Relaxed surfaces of ScMn2Al5 (I4/mmm)

Miller indices refer to the conventional cell with roughly a = 3.9 Å, c = 14.9 Å. A slab's termination, or an adsorbate's site, needn't be the most stable one. Unless it was free, the lattice is the bulk crystal's, which may come from another functional.

A (114) slab (50 Al, 20 Mn and 10 Sc atoms), relaxed in PBEsol:
80
Lattice="5.5443 0 0 0 19.0201 0 0 0 24.2082" pbc="T T F"
Al 1.391 3.632 7.41
Al 4.153 3.632 7.41
Al 1.381 13.143 7.41
Al 4.163 13.143 7.41
Al 0 6.489 7.546
Al 2.772 15.999 7.546
Sc 2.772 6.287 7.562
Sc 0 15.797 7.562
Mn 2.772 1.467 7.684
Al 1.389 8.896 7.7
Al 4.156 8.896 7.7
Mn 0 10.977 7.684
Al 1.384 18.406 7.7
Al 4.161 18.406 7.7
Mn 0 1.558 7.804
Mn 2.772 11.068 7.804
Al 1.373 2.104 9.776
Al 4.171 2.104 9.776
Sc 0 4.693 9.811
Al 2.772 4.665 9.825
Mn 2.772 9.351 9.836
Al 1.399 11.614 9.776
Al 4.145 11.614 9.776
Al 0 14.175 9.825
Sc 2.772 14.203 9.811
Mn 0 18.861 9.836
Mn 0 9.508 9.902
Mn 2.772 19.018 9.902
Al 1.383 7.264 9.968
Al 4.161 7.264 9.968
Al 1.389 16.774 9.968
Al 4.156 16.774 9.968
Al 1.388 0.454 11.979
Al 4.156 0.454 11.979
Mn 0 7.736 12.042
Al 1.384 9.964 11.979
Al 4.16 9.964 11.979
Mn 2.772 17.246 12.042
Al 0 3.045 12.104
Sc 2.772 3.045 12.104
Sc 0 12.556 12.104
Al 2.772 12.556 12.104
Al 1.388 5.637 12.229
Al 4.156 5.637 12.229
Mn 2.772 7.865 12.166
Al 1.384 15.147 12.229
Al 4.16 15.147 12.229
Mn 0 17.375 12.166
Al 1.389 8.337 14.241
Al 4.156 8.337 14.241
Al 1.383 17.847 14.241
Al 4.161 17.847 14.241
Mn 2.772 6.093 14.306
Mn 0 15.603 14.306
Sc 0 1.398 14.397
Al 2.772 1.426 14.383
Al 1.373 3.987 14.432
Al 4.171 3.987 14.432
Mn 0 6.25 14.372
Al 0 10.936 14.383
Sc 2.772 10.908 14.397
Al 1.399 13.497 14.432
Al 4.145 13.497 14.432
Mn 2.772 15.76 14.372
Mn 0 4.533 16.404
Mn 2.772 14.043 16.404
Mn 2.772 4.624 16.524
Al 1.384 6.705 16.508
Al 4.161 6.705 16.508
Mn 0 14.134 16.524
Al 1.389 16.215 16.508
Al 4.156 16.215 16.508
Sc 0 9.314 16.646
Sc 2.772 18.824 16.646
Al 2.772 9.112 16.663
Al 0 18.622 16.663
Al 1.391 2.458 16.798
Al 4.153 2.458 16.798
Al 1.381 11.969 16.798
Al 4.163 11.969 16.798

A (001) slab (10 Al, 4 Mn and 2 Sc atoms, net moment 0.4 μB), relaxed in PBEsol with the first 6 atoms held:
16
Lattice="3.9204 0 0 0 3.9204 0 0 0 28.1653" pbc="T T F"
Al 0 0 12.989
Sc 1.96 1.96 12.989
Al 1.96 0 15.177
Al 0 1.96 15.177
Mn 1.96 1.96 16.757
Mn 0 0 16.947
Al 1.96 0 7.563
Al 0 1.96 7.563
Mn 0 0 9.075
Mn 1.96 1.96 9.186
Al 1.96 0 10.809
Al 0 1.96 10.809
Al 1.96 0 18.519
Al 0 1.96 18.519
Al 1.96 1.96 20.516
Sc 0 0 20.726

A (100) slab (30 Al, 12 Mn and 6 Sc atoms), relaxed in PBEsol:
48
Lattice="3.9204 0 0 0 15.4534 0 0 0 24.7011" pbc="T T F"
Sc 1.96 7.727 7.284
Al 1.96 -0.001 7.383
Al 0 2.134 7.381
Al 0 5.496 7.43
Al 0 9.957 7.431
Al 0 13.317 7.379
Mn 1.96 3.841 7.545
Mn 1.96 11.61 7.544
Al 0 7.727 9.291
Mn 0 3.724 9.418
Al 1.96 5.552 9.368
Al 1.96 9.901 9.368
Mn 0 11.729 9.418
Sc 0 0 9.461
Al 1.96 2.124 9.456
Al 1.96 13.329 9.454
Al 0 5.534 11.34
Sc 1.96 7.727 11.311
Al 0 9.919 11.34
Al 1.96 0 11.422
Al 0 2.173 11.403
Mn 1.96 3.957 11.356
Mn 1.96 11.496 11.356
Al 0 13.28 11.402
Mn 0 3.769 13.345
Al 1.96 5.554 13.298
Al 0 7.727 13.279
Al 1.96 9.9 13.299
Mn 0 11.684 13.345
Sc 0 0 13.39
Al 1.96 2.192 13.361
Al 1.96 13.261 13.361
Al 0 5.603 15.245
Sc 1.96 7.727 15.24
Al 0 9.851 15.247
Al 0 2.174 15.333
Mn 1.96 4.003 15.283
Mn 1.96 11.451 15.283
Al 0 13.279 15.333
Al 1.96 0 15.41
Mn 0 3.886 17.156
Mn 0 11.57 17.157
Al 1.96 2.231 17.271
Al 1.96 5.593 17.32
Al 0 7.728 17.318
Al 1.96 9.863 17.322
Al 1.96 13.223 17.27
Sc 0 0 17.417

A (101) slab (30 Al, 12 Mn and 6 Sc atoms, net moment 0.8 μB), relaxed in PBEsol:
48
Lattice="3.9204 0 0 0 15.9429 0 0 0 26.3001" pbc="T T F"
Al 1.96 0.271 7.446
Al 0 1.893 7.878
Al 1.96 9.833 8.046
Mn 1.96 3.21 8.579
Mn 0 11.278 8.656
Al 0 4.794 8.771
Al 1.96 12.834 8.784
Sc 1.96 6.963 9.12
Sc 0 14.969 9.201
Al 0 9.102 9.906
Al 1.96 1.109 9.995
Mn 0 2.679 10.347
Mn 1.96 10.702 10.43
Al 1.96 4.443 10.706
Al 0 12.461 10.785
Al 0 6.526 11.123
Al 1.96 14.484 11.221
Al 1.96 8.594 11.743
Al 0 0.64 11.796
Mn 1.96 2.402 12.224
Mn 0 10.378 12.251
Al 0 3.936 12.63
Al 1.96 11.934 12.702
Sc 1.96 6.032 13.102
Sc 0 14.026 13.198
Al 0 8.124 13.599
Al 1.96 0.179 13.67
Mn 1.96 9.68 14.049
Mn 0 1.714 14.076
Al 1.96 3.475 14.504
Al 0 11.464 14.558
Al 0 5.574 15.079
Al 1.96 13.532 15.177
Al 1.96 7.598 15.515
Al 0 15.615 15.594
Mn 0 9.357 15.87
Mn 1.96 1.436 15.954
Al 0 3.006 16.305
Al 1.96 10.956 16.394
Sc 1.96 5.089 17.099
Sc 0 13.095 17.18
Al 0 7.224 17.516
Al 1.96 15.264 17.529
Mn 1.96 8.781 17.644
Mn 0 0.905 17.721
Al 0 10.225 18.254
Al 1.96 2.222 18.422
Al 0 3.844 18.854

A (113) slab (50 Al, 20 Mn and 10 Sc atoms, net moment 1.1 μB), relaxed in PBEsol with the first 32 atoms held:
80
Lattice="5.5443 0 0 2.7722 17.5491 0 0 0 26.7238" pbc="T T F"
Mn 2.772 2.005 11.112
Mn 5.544 2.172 11.201
Al 4.158 17.505 11.583
Al 6.93 17.505 11.583
Sc 2.772 14.922 11.767
Al 5.544 14.922 11.767
Al 4.158 12.338 11.95
Al 6.93 12.338 11.95
Mn 2.772 10.123 12.332
Mn 5.544 10.289 12.422
Al 1.386 8.074 12.804
Al 4.158 8.074 12.804
Al 2.772 5.49 12.987
Sc 5.544 5.49 12.987
Al 1.386 2.907 13.171
Al 4.158 2.907 13.171
Mn 5.544 0.691 13.553
Mn 2.772 0.858 13.642
Al 4.158 16.192 14.024
Al 6.93 16.192 14.024
Al 2.772 13.608 14.208
Sc 5.544 13.608 14.208
Al 4.158 11.024 14.392
Al 6.93 11.024 14.392
Mn 5.544 8.809 14.773
Mn 2.772 8.976 14.863
Al 1.386 6.76 15.245
Al 4.158 6.76 15.245
Sc 2.772 4.177 15.428
Al 5.544 4.177 15.428
Al 1.386 1.593 15.612
Al 4.158 1.593 15.612
Mn 2.772 12.772 7.601
Mn 5.544 12.739 7.661
Al 4.136 10.637 7.902
Al 6.953 10.637 7.902
Al 2.772 8.232 8.021
Sc 5.544 8.1 8.082
Al 1.381 5.456 8.25
Al 4.164 5.456 8.25
Mn 5.544 3.336 8.811
Mn 2.772 3.444 8.898
Al 1.383 1.269 9.084
Al 4.162 1.269 9.084
Sc 5.544 16.222 9.266
Al 2.772 16.405 9.269
Al 4.187 13.704 9.549
Al 6.901 13.704 9.549
Mn 5.544 11.406 9.942
Mn 2.772 11.609 9.982
Al 4.149 9.367 10.343
Al 6.94 9.367 10.343
Sc 2.772 6.812 10.526
Al 5.544 6.783 10.527
Al 1.398 4.248 10.789
Al 4.146 4.248 10.789
Mn 5.544 16.921 16.007
Mn 2.772 17.081 16.051
Al 4.144 14.842 16.406
Al 6.944 14.842 16.406
Sc 2.772 12.272 16.677
Al 5.544 12.305 16.679
Al 4.148 9.717 16.82
Al 6.94 9.717 16.82
Mn 2.772 7.465 17.209
Mn 5.544 7.681 17.228
Al 1.344 5.486 17.717
Al 4.201 5.486 17.717
Al 2.772 2.672 17.93
Sc 5.544 2.856 17.88
Al 1.385 0.261 18.098
Al 4.159 0.261 18.098
Mn 2.772 15.634 18.297
Mn 5.544 15.739 18.393
Al 4.164 13.613 18.95
Al 6.925 13.613 18.95
Al 1.421 8.382 19.136
Al 4.123 8.382 19.136
Sc 5.544 10.926 19.105
Al 2.772 10.81 19.191

A (112) slab (40 Al, 16 Mn and 8 Sc atoms), relaxed in PBEsol:
64
Lattice="5.5443 0 0 0 16.4179 0 0 0 25.4012" pbc="T T F"
Mn 0 11.793 7.575
Mn 2.772 11.773 7.65
Al 1.367 9.725 8.174
Al 4.177 9.725 8.174
Al 1.351 1.65 8.406
Al 4.194 1.65 8.406
Al 0 7.356 8.644
Sc 2.772 15.553 8.746
Al 0 15.661 8.696
Sc 2.772 7.231 8.757
Al 1.431 4.676 9.334
Al 4.113 4.676 9.334
Al 1.413 13.053 9.343
Al 4.132 13.053 9.343
Mn 2.772 10.821 10.077
Mn 0 11.018 10.074
Mn 2.772 2.612 10.193
Mn 0 2.822 10.175
Al 1.38 8.835 10.764
Al 4.164 8.835 10.764
Al 1.384 0.663 10.895
Al 4.16 0.663 10.895
Sc 0 6.311 11.343
Al 2.772 6.315 11.399
Sc 0 14.565 11.395
Al 2.772 14.56 11.382
Al 1.384 12.039 11.928
Al 4.16 12.039 11.928
Al 1.384 3.819 12.006
Al 4.16 3.819 12.006
Mn 0 9.88 12.591
Mn 0 1.69 12.73
Mn 2.772 10.046 12.671
Mn 2.772 1.857 12.81
Al 1.388 7.917 13.395
Al 4.156 7.917 13.395
Al 1.388 16.116 13.473
Al 4.156 16.116 13.473
Al 0 5.422 14.003
Al 0 13.595 14.02
Sc 2.772 13.59 14.007
Sc 2.772 5.425 14.059
Al 1.388 11.073 14.507
Al 4.156 11.073 14.507
Al 1.392 2.902 14.638
Al 4.152 2.902 14.638
Mn 2.772 8.914 15.227
Mn 0 9.124 15.209
Mn 2.772 0.718 15.327
Mn 0 0.916 15.325
Al 1.341 7.061 16.067
Al 4.203 7.061 16.067
Al 1.359 15.102 16.059
Al 4.185 15.102 16.059
Sc 0 4.506 16.644
Al 2.772 12.494 16.706
Sc 0 12.601 16.656
Al 2.772 4.381 16.757
Al 1.421 10.087 16.995
Al 4.123 10.087 16.995
Al 1.405 2.012 17.228
Al 4.139 2.012 17.228
Mn 0 16.381 17.752
Mn 2.772 16.362 17.826

A (113) slab (50 Al, 20 Mn and 10 Sc atoms, net moment 0.2 μB), relaxed in PBEsol with the first 28 atoms held:
80
Lattice="5.5443 0 0 2.7722 17.5491 0 0 0 26.9219" pbc="T T F"
Al 4.158 14.965 11.295
Al 6.93 14.965 11.295
Mn 2.772 12.75 11.677
Mn 5.544 12.917 11.767
Al 4.158 10.701 12.149
Al 6.93 10.701 12.149
Al 2.772 8.118 12.332
Sc 5.544 8.118 12.332
Al 1.386 5.534 12.516
Al 4.158 5.534 12.516
Mn 5.544 3.319 12.898
Mn 2.772 3.485 12.987
Al 1.386 1.27 13.369
Al 4.158 1.27 13.369
Al 2.772 16.235 13.553
Sc 5.544 16.235 13.553
Al 4.158 13.652 13.736
Al 6.93 13.652 13.736
Mn 5.544 11.436 14.118
Mn 2.772 11.603 14.208
Al 4.158 9.388 14.59
Al 6.93 9.388 14.59
Sc 2.772 6.804 14.773
Al 5.544 6.804 14.773
Al 1.386 4.22 14.957
Al 4.158 4.22 14.957
Mn 2.772 2.005 15.339
Mn 5.544 2.172 15.428
Al 2.772 10.529 7.304
Sc 5.544 10.871 7.414
Al 1.363 8.148 7.575
Al 4.182 8.148 7.575
Mn 5.544 6.02 8.14
Mn 2.772 6.089 8.229
Al 1.381 3.936 8.431
Al 4.163 3.936 8.431
Sc 2.772 1.33 8.633
Al 5.544 1.525 8.588
Al 4.182 16.224 8.805
Al 6.906 16.224 8.805
Mn 5.544 14.025 9.267
Mn 2.772 14.207 9.385
Al 4.146 12 9.646
Al 6.943 12 9.646
Sc 2.772 9.427 9.928
Al 5.544 9.454 9.873
Al 1.401 6.889 10.134
Al 4.143 6.889 10.134
Mn 2.772 4.646 10.482
Mn 5.544 4.814 10.534
Al 1.38 2.595 10.896
Al 4.164 2.595 10.896
Sc 5.544 0.018 11.062
Al 5.544 17.537 11.084
Al 4.146 17.476 15.748
Al 6.943 17.476 15.748
Sc 2.772 14.912 16.014
Al 5.544 14.942 16.012
Al 4.153 12.358 16.203
Al 6.935 12.358 16.203
Mn 2.772 10.146 16.563
Mn 5.544 10.314 16.623
Al 1.366 8.064 16.948
Al 4.178 8.064 16.948
Sc 5.544 5.491 17.255
Al 1.397 2.902 17.447
Al 4.147 2.902 17.447
Mn 5.544 0.732 17.639
Al 2.772 5.347 17.578
Mn 2.772 0.84 17.729
Al 4.162 16.273 18.29
Al 6.927 16.273 18.29
Al 2.772 13.489 18.515
Sc 5.544 13.644 18.468
Al 4.146 11.082 18.672
Al 6.943 11.082 18.672
Mn 5.544 8.971 18.818
Mn 2.772 9.015 18.904
Al 1.395 6.961 19.428
Al 4.15 6.961 19.428

A (113) slab (50 Al, 20 Mn and 10 Sc atoms, net moment 0.4 μB), relaxed in PBEsol:
80
Lattice="5.5443 0 0 2.7722 17.5491 0 0 0 27.0158" pbc="T T F"
Mn 2.772 13.98 7.615
Al 5.544 9.521 7.934
Al 4.211 11.936 7.872
Al 6.878 11.936 7.872
Sc 2.772 9.401 8.01
Al 1.385 6.797 8.19
Al 4.159 6.797 8.19
Mn 2.772 4.699 8.756
Mn 5.544 4.803 8.864
Al 1.377 2.641 9.013
Al 4.168 2.641 9.013
Sc 5.544 0.01 9.148
Al 2.772 0.252 9.151
Al 4.155 15.012 9.393
Al 6.933 15.012 9.393
Mn 2.772 12.737 9.818
Mn 5.544 12.933 9.848
Al 4.165 10.685 10.26
Al 6.924 10.685 10.26
Al 2.772 8.099 10.475
Sc 5.544 8.134 10.468
Al 1.374 5.583 10.755
Al 4.17 5.583 10.755
Mn 5.544 3.357 11.092
Mn 2.772 3.503 11.126
Al 1.379 1.288 11.45
Al 4.166 1.288 11.45
Al 2.772 16.243 11.608
Sc 5.544 16.257 11.6
Al 4.162 13.644 11.822
Al 6.927 13.644 11.822
Mn 5.544 11.428 12.224
Mn 2.772 11.585 12.324
Al 4.164 9.383 12.733
Al 6.924 9.383 12.733
Sc 2.772 6.817 12.964
Al 5.544 6.822 12.956
Al 1.393 4.225 13.137
Al 4.151 4.225 13.137
Mn 2.772 2.008 13.447
Mn 5.544 2.168 13.569
Al 4.151 17.501 13.879
Al 6.937 17.501 13.879
Sc 2.772 14.909 14.052
Al 5.544 14.903 14.059
Al 4.164 12.343 14.282
Al 6.924 12.343 14.282
Mn 2.772 10.141 14.692
Mn 5.544 10.297 14.792
Al 1.382 8.081 15.194
Al 4.162 8.081 15.194
Al 2.772 5.483 15.408
Sc 5.544 5.469 15.416
Al 1.394 2.889 15.566
Al 4.151 2.889 15.566
Mn 5.544 0.673 15.889
Mn 2.772 0.82 15.924
Al 4.17 16.142 16.261
Al 6.919 16.142 16.261
Al 2.772 13.626 16.541
Sc 5.544 13.591 16.547
Al 4.165 11.04 16.756
Al 6.924 11.04 16.756
Mn 5.544 8.792 17.168
Mn 2.772 8.989 17.197
Al 1.389 6.714 17.623
Al 4.155 6.714 17.623
Al 5.544 3.925 17.865
Sc 2.772 4.166 17.868
Al 1.395 1.536 18.003
Al 4.149 1.536 18.003
Mn 5.544 16.922 18.152
Mn 2.772 17.026 18.26
Al 4.159 14.929 18.826
Al 6.929 14.929 18.826
Sc 2.772 12.325 19.006
Al 4.211 9.79 19.144
Al 6.878 9.79 19.144
Al 5.544 12.204 19.082
Mn 2.772 7.745 19.401

A (112) slab (40 Al, 16 Mn and 8 Sc atoms), relaxed in PBEsol with the first 24 atoms held:
64
Lattice="5.5443 0 0 0 16.4179 0 0 0 24.6303" pbc="T T F"
Al 0 0.936 10.625
Sc 2.772 0.936 10.625
Al 0 9.145 10.625
Sc 2.772 9.145 10.625
Al 1.386 6.618 11.191
Al 4.158 6.618 11.191
Al 1.386 14.826 11.191
Al 4.158 14.826 11.191
Mn 2.772 4.483 11.898
Mn 2.772 12.692 11.898
Mn 0 4.662 11.962
Mn 0 12.871 11.962
Al 1.386 2.528 12.669
Al 4.158 2.528 12.669
Al 1.386 10.737 12.669
Al 4.158 10.737 12.669
Sc 0 0 13.234
Al 2.772 0 13.234
Sc 0 8.209 13.234
Al 2.772 8.209 13.234
Al 1.386 5.681 13.8
Al 4.158 5.681 13.8
Al 1.386 13.89 13.8
Al 4.158 13.89 13.8
Al 1.421 4.435 7.589
Al 4.123 4.435 7.589
Al 1.421 12.644 7.589
Al 4.123 12.644 7.589
Al 2.772 2.008 7.896
Al 2.772 10.217 7.896
Sc 0 1.92 8.002
Sc 0 10.129 8.002
Al 1.343 7.527 8.539
Al 4.202 7.527 8.539
Al 1.343 15.736 8.539
Al 4.202 15.736 8.539
Mn 2.772 5.64 9.347
Mn 2.772 13.849 9.347
Mn 0 5.428 9.367
Mn 0 13.637 9.367
Al 1.396 3.464 10.072
Al 4.148 3.464 10.072
Al 1.396 11.673 10.072
Al 4.148 11.673 10.072
Mn 0 3.535 14.515
Mn 2.772 3.725 14.522
Mn 0 11.744 14.515
Mn 2.772 11.934 14.522
Al 1.413 1.527 15.248
Al 4.131 1.527 15.248
Al 1.413 9.736 15.248
Al 4.131 9.736 15.248
Al 0 7.157 15.926
Sc 2.772 7.298 15.897
Al 0 15.366 15.926
Sc 2.772 15.507 15.897
Al 1.365 4.802 16.416
Al 4.18 4.802 16.416
Al 1.365 13.01 16.416
Al 4.18 13.01 16.416
Mn 0 2.74 17.033
Mn 2.772 2.762 16.968
Mn 0 10.949 17.033
Mn 2.772 10.971 16.968

A (101) slab (30 Al, 12 Mn and 6 Sc atoms), relaxed in PBEsol with the first 20 atoms held:
48
Lattice="3.9204 0 0 0 15.9429 0 0 0 25.7621" pbc="T T F"
Al 1.96 5.369 10.712
Al 0 13.34 10.712
Al 0 7.489 11.25
Al 1.96 15.461 11.25
Al 0 1.639 11.788
Al 1.96 9.61 11.788
Mn 1.96 3.354 12.223
Mn 0 11.326 12.223
Al 0 4.887 12.612
Al 1.96 12.858 12.612
Sc 1.96 7.007 13.15
Sc 0 14.979 13.15
Al 1.96 1.157 13.688
Al 0 9.128 13.688
Mn 0 2.689 14.077
Mn 1.96 10.66 14.077
Al 1.96 4.405 14.512
Al 0 12.376 14.512
Al 0 6.525 15.05
Al 1.96 14.497 15.05
Al 1.96 1.237 7.433
Al 0 9.208 7.433
Al 0 2.865 7.865
Al 1.96 10.837 7.865
Mn 1.96 4.197 8.568
Mn 0 12.168 8.568
Al 0 5.806 8.784
Al 1.96 13.778 8.784
Sc 1.96 7.958 9.202
Sc 0 15.929 9.202
Al 1.96 2.079 9.978
Al 0 10.05 9.978
Mn 0 3.65 10.328
Mn 1.96 11.621 10.328
Al 0 0.617 15.554
Al 1.96 8.589 15.554
Mn 1.96 2.385 15.927
Mn 0 10.357 15.927
Al 0 3.979 16.387
Al 1.96 11.951 16.387
Sc 1.96 6.089 17.11
Sc 0 14.061 17.11
Al 1.96 0.257 17.493
Al 0 8.229 17.493
Mn 0 1.816 17.692
Mn 1.96 9.787 17.692
Al 1.96 3.283 18.282
Al 0 11.254 18.282

A (111) slab (40 Al, 16 Mn and 8 Sc atoms, net moment 0.3 μB), relaxed in PBEsol with the first 24 atoms held:
64
Lattice="5.5443 0 0 2.7722 15.7001 0 0 0 26.1269" pbc="T T F"
Sc 0 0 11.157
Al 2.772 0 11.157
Al 4.158 10.004 11.543
Al 6.93 10.004 11.543
Mn 5.544 3.709 11.822
Mn 2.772 3.896 11.855
Al 4.158 13.302 12.135
Al 6.93 13.302 12.135
Sc 2.772 7.605 12.521
Al 5.544 7.605 12.521
Al 1.386 1.909 12.907
Al 4.158 1.909 12.907
Mn 2.772 11.315 13.186
Mn 5.544 11.501 13.22
Al 1.386 5.207 13.499
Al 4.158 5.207 13.499
Al 2.772 15.211 13.885
Sc 5.544 15.211 13.885
Al 4.158 9.514 14.272
Al 6.93 9.514 14.272
Mn 2.772 3.22 14.551
Mn 5.544 3.406 14.584
Al 4.158 12.812 14.863
Al 6.93 12.812 14.863
Al 1.355 2.904 7.602
Al 4.189 2.904 7.602
Al 1.433 6.06 8.16
Al 4.111 6.06 8.16
Al 5.544 0.569 8.275
Sc 2.772 0.513 8.412
Al 4.106 10.592 8.943
Al 6.983 10.592 8.943
Mn 2.772 4.174 9.194
Mn 5.544 4.328 9.194
Al 2.772 8.189 9.337
Al 4.202 13.757 9.372
Al 6.887 13.757 9.372
Sc 5.544 8.122 9.707
Al 1.386 2.367 10.217
Al 4.159 2.367 10.217
Mn 5.544 11.828 10.528
Mn 2.772 12.055 10.502
Al 1.375 5.707 10.8
Al 4.17 5.707 10.8
Sc 5.544 7.123 15.202
Al 2.772 7.1 15.264
Al 1.375 1.366 15.65
Al 4.169 1.366 15.65
Mn 5.544 10.811 15.931
Mn 2.772 10.996 15.903
Al 1.404 4.783 16.259
Al 4.14 4.783 16.259
Al 5.544 14.622 16.715
Sc 2.772 14.758 16.667
Al 4.125 8.928 16.986
Al 6.963 8.928 16.986
Mn 5.544 2.82 17.21
Mn 2.772 2.885 17.23
Al 4.177 12.376 17.592
Al 6.911 12.376 17.592
Al 5.544 6.615 18.03
Sc 2.772 6.597 18.065
Mn 2.772 10.447 18.475
Mn 5.544 10.436 18.536

A (105) slab (50 Al, 20 Mn and 10 Sc atoms, net moment 0.9 μB), relaxed in PBEsol:
80
Lattice="3.9204 0 0 0 24.961 0 0 0 27.0357" pbc="T T F"
Al 0 20.654 7.62
Al 0 23.284 7.956
Al 1.96 10.734 8.115
Mn 0 0.812 8.221
Al 0 3.406 8.157
Mn 1.96 13.226 8.247
Al 1.96 15.819 8.208
Sc 0 6.267 8.578
Sc 1.96 18.729 8.576
Al 0 9.142 9.204
Al 1.96 21.674 9.157
Mn 1.96 24.198 9.228
Mn 0 11.641 9.265
Al 1.96 1.83 9.355
Al 0 14.247 9.409
Al 1.96 4.687 9.78
Al 0 17.125 9.808
Al 1.96 7.536 10.354
Al 0 19.992 10.374
Mn 0 22.615 10.52
Al 0 0.213 10.634
Mn 1.96 10.139 10.618
Al 1.96 12.675 10.682
Sc 0 3.119 11.081
Sc 1.96 15.572 11.136
Al 0 5.988 11.569
Al 1.96 18.454 11.566
Mn 1.96 20.96 11.631
Mn 0 8.484 11.657
Al 1.96 23.591 11.782
Al 0 11.119 11.853
Al 1.96 1.545 12.263
Al 0 14.015 12.333
Al 1.96 4.453 12.765
Al 0 16.922 12.788
Mn 1.96 7.068 12.993
Mn 0 19.546 12.991
Al 0 22.062 12.985
Al 1.96 9.579 13.054
Sc 0 0.009 13.494
Sc 1.96 12.472 13.542
Al 0 2.901 13.981
Mn 0 5.413 14.043
Mn 1.96 17.895 14.045
Al 1.96 15.379 14.05
Al 1.96 20.52 14.247
Al 0 8.028 14.271
Al 1.96 23.426 14.703
Al 0 10.936 14.773
Al 1.96 1.361 15.183
Al 0 13.85 15.254
Mn 1.96 3.997 15.379
Mn 0 16.482 15.404
Al 1.96 6.492 15.467
Al 0 18.987 15.469
Sc 0 21.869 15.9
Sc 1.96 9.361 15.955
Mn 0 2.341 16.417
Al 1.96 12.268 16.402
Al 0 24.767 16.354
Mn 1.96 14.827 16.515
Al 0 4.945 16.682
Al 1.96 17.449 16.662
Al 1.96 20.316 17.227
Al 0 7.794 17.256
Al 1.96 23.194 17.627
Al 0 10.651 17.681
Mn 1.96 0.84 17.771
Al 1.96 3.338 17.832
Mn 0 13.244 17.808
Al 0 15.767 17.879
Sc 1.96 6.214 18.458
Sc 0 18.712 18.459
Mn 1.96 11.669 18.815
Al 0 21.623 18.827
Mn 0 24.215 18.789
Al 0 1.746 18.921
Al 1.96 9.075 18.879
Al 1.96 14.157 19.08
Al 1.96 16.787 19.415

A (103) slab (40 Al, 16 Mn and 8 Sc atoms), relaxed in PBEsol with the first 26 atoms held:
64
Lattice="3.9204 0 0 0 19.42 0 0 0 26.7761" pbc="T T F"
Al 1.96 1.741 11.058
Al 0 11.451 11.058
Al 0 8.523 11.292
Al 1.96 18.233 11.292
Al 0 5.595 11.527
Al 1.96 15.305 11.527
Mn 0 2.999 12.015
Mn 1.96 12.709 12.015
Al 0 0.554 12.617
Al 1.96 10.264 12.617
Sc 1.96 7.336 12.852
Sc 0 17.046 12.852
Al 1.96 4.407 13.087
Al 0 14.117 13.087
Mn 1.96 1.962 13.689
Mn 0 11.672 13.689
Al 0 9.077 14.177
Al 1.96 18.787 14.177
Al 0 6.148 14.412
Al 1.96 15.858 14.412
Al 0 3.22 14.647
Al 1.96 12.93 14.647
Mn 0 0.625 15.135
Mn 1.96 10.335 15.135
Al 1.96 7.89 15.737
Al 0 17.6 15.737
Mn 1.96 6.591 7.557
Mn 0 16.301 7.557
Al 1.96 4.12 7.918
Al 0 13.83 7.918
Al 1.96 1.447 8.209
Al 0 11.157 8.209
Al 0 8.032 8.41
Al 1.96 17.742 8.41
Mn 0 5.422 8.902
Mn 1.96 15.132 8.902
Al 0 2.96 9.446
Al 1.96 12.67 9.446
Sc 0 0.014 9.708
Sc 1.96 9.724 9.708
Al 1.96 6.83 10.028
Al 0 16.54 10.028
Mn 1.96 4.325 10.562
Mn 0 14.035 10.562
Sc 1.96 4.943 15.986
Sc 0 14.653 15.986
Al 1.96 2.038 16.237
Al 0 11.748 16.237
Mn 0 9.305 16.766
Mn 1.96 19.015 16.766
Al 0 6.691 17.318
Al 1.96 16.401 17.318
Al 0 3.774 17.666
Al 1.96 13.484 17.666
Al 0 0.807 17.799
Al 1.96 10.517 17.799
Mn 1.96 7.953 18.19
Mn 0 17.663 18.19
Al 1.96 5.466 18.911
Al 0 15.176 18.911
Sc 1.96 2.477 19.179
Sc 0 12.187 19.179
Al 0 9.085 19.284
Al 1.96 18.795 19.284

A (102) slab (30 Al, 12 Mn and 6 Sc atoms, net moment 0.7 μB), relaxed in PBEsol with the first 22 atoms held:
48
Lattice="3.9204 0 0 0 17.3288 0 0 0 26.1465" pbc="T T F"
Al 0 4.612 10.946
Al 0 13.276 10.946
Sc 0 1.774 11.704
Mn 1.96 6.191 11.747
Al 0 10.438 11.704
Mn 1.96 14.686 11.661
Al 0 7.6 12.462
Al 0 16.264 12.462
Al 1.96 3.725 12.694
Al 1.96 12.39 12.694
Mn 0 5.135 13.409
Al 1.96 0.887 13.452
Sc 1.96 9.551 13.452
Mn 0 13.968 13.495
Al 1.96 6.713 14.21
Al 1.96 15.378 14.21
Al 0 2.838 14.442
Al 0 11.503 14.442
Sc 0 0 15.2
Mn 1.96 4.417 15.243
Al 0 8.664 15.2
Mn 1.96 12.912 15.157
Al 0 6.484 7.503
Sc 0 3.553 8.117
Mn 1.96 7.836 8.385
Al 0 0.702 8.916
Al 0 9.33 8.951
Al 1.96 5.431 9.204
Al 1.96 14.501 9.171
Sc 1.96 11.361 9.809
Al 1.96 2.601 9.854
Mn 0 6.883 9.994
Mn 0 15.743 10.086
Al 1.96 8.536 10.749
Al 1.96 17.15 10.699
Al 0 5.87 15.887
Al 0 14.475 16.003
Al 1.96 10.549 16.138
Al 1.96 1.92 16.262
Mn 0 3.477 16.803
Al 1.96 16.186 16.938
Mn 0 12.157 16.98
Sc 1.96 7.71 17.076
Al 1.96 13.611 17.715
Al 1.96 4.635 17.804
Al 0 9.71 17.92
Mn 1.96 11.253 18.513
Al 0 6.152 18.555
